Relaxed crystal structures

Ni3P2 (C2/m), relaxed in r2SCAN:
{"group": "C2/m", "cell": {"a": 7.399, "b": 3.484, "c": 4.537, "beta": 91.31}, "sites": [["Ni", "2a", 0, 0, 0], ["Ni", "4i", 0.2909, 0, 0.732], ["P", "4i", 0.4012, 0, 0.2724]]}

Hf2Co (I4/mcm), no spin, relaxed in r2SCAN:
{"group": "I4/mcm", "cell": {"a": 6.221, "c": 5.514}, "sites": [["Co", "4a", 0, 0, 0.25], ["Hf", "8h", 0.1763, 0.6763, 0]]}

HfTaNi (P4/mbm), relaxed in r2SCAN:
{"group": "P4/mbm", "cell": {"a": 6.28, "c": 5.001}, "sites": [["Ni", "4e", 0, 0, 0.244], ["Ta", "4g", 0.1559, 0.6559, 0], ["Hf", "4h", 0.6632, 0.1632, 0.5]]}

Nb2Ni (I4/mcm), relaxed in r2SCAN:
{"group": "I4/mcm", "cell": {"a": 6.205, "c": 4.854}, "sites": [["Ni", "4a", 0, 0, 0.25], ["Nb", "8h", 0.1581, 0.6581, 0]]}

Hf2Ni (Fd-3m), relaxed in r2SCAN:
{"group": "Fd-3m", "origin": 2, "cell": {"a": 12.049}, "sites": [["Hf", "16c", 0, 0, 0], ["Ni", "32e", 0.2214, 0.2214, 0.2214], ["Hf", "48f", 0.8123, 0.125, 0.125]]}

ScHf3Ni2 (Fd-3m), relaxed in r2SCAN:
{"group": "Fd-3m", "origin": 2, "cell": {"a": 12.079}, "sites": [["Sc", "16c", 0, 0, 0], ["Ni", "32e", 0.2253, 0.2253, 0.2253], ["Hf", "48f", 0.8122, 0.125, 0.125]]}

Hf3TaNi2 (Fd-3m), relaxed in r2SCAN:
{"group": "Fd-3m", "origin": 2, "cell": {"a": 11.843}, "sites": [["Ta", "16c", 0, 0, 0], ["Ni", "32e", 0.2058, 0.2058, 0.2058], ["Hf", "48f", 0.8172, 0.125, 0.125]]}

Hf3NbNi2 (Fd-3m), relaxed in r2SCAN:
{"group": "Fd-3m", "origin": 2, "cell": {"a": 11.846}, "sites": [["Nb", "16c", 0, 0, 0], ["Ni", "32e", 0.2073, 0.2073, 0.2073], ["Hf", "48f", 0.8168, 0.125, 0.125]]}

Hf7TaNi4 (Imma), relaxed in r2SCAN:
{"group": "Imma", "cell": {"a": 8.333, "b": 8.55, "c": 11.93}, "sites": [["Ta", "4a", 0, 0, 0], ["Hf", "4c", 0.25, 0.25, 0.25], ["Ni", "8h", 0, 0.44, 0.2137], ["Ni", "8i", 0.1679, 0.25, 0.0354], ["Hf", "4e", 0, 0.25, 0.8167], ["Hf", "4e", 0, 0.25, 0.4383], ["Hf", "16j", 0.69, 0.9389, 0.1238]]}

Nb3VNi2 (Fmm2), relaxed in r2SCAN:
{"group": "Fmm2", "cell": {"a": 4.818, "b": 8.61, "c": 8.654}, "sites": [["V", "4a", 0, 0, 0.153], ["Nb", "4a", 0, 0, 0.8371], ["Nb", "8c", 0, 0.3428, -0.0064], ["Ni", "8b", 0.25, 0.25, 0.2422]]}

Nb2Ni (P42/mnm), relaxed in r2SCAN:
{"group": "P4_2/mnm", "cell": {"a": 9.603, "c": 5.027}, "sites": [["Ni", "2a", 0, 0, 0], ["Nb", "4f", 0.3945, 0.3945, 0], ["Nb", "8i", 0.4624, 0.1264, 0], ["Ni", "8i", 0.7453, 0.0691, 0], ["Nb", "8j", 0.1791, 0.1791, 0.2501]]}

Nb2Ni (Fmmm), relaxed in r2SCAN:
{"group": "Fmmm", "cell": {"a": 3.553, "b": 4.19, "c": 12.403}, "sites": [["Ni", "4a", 0, 0, 0], ["Nb", "8i", 0, 0, 0.3458]]}
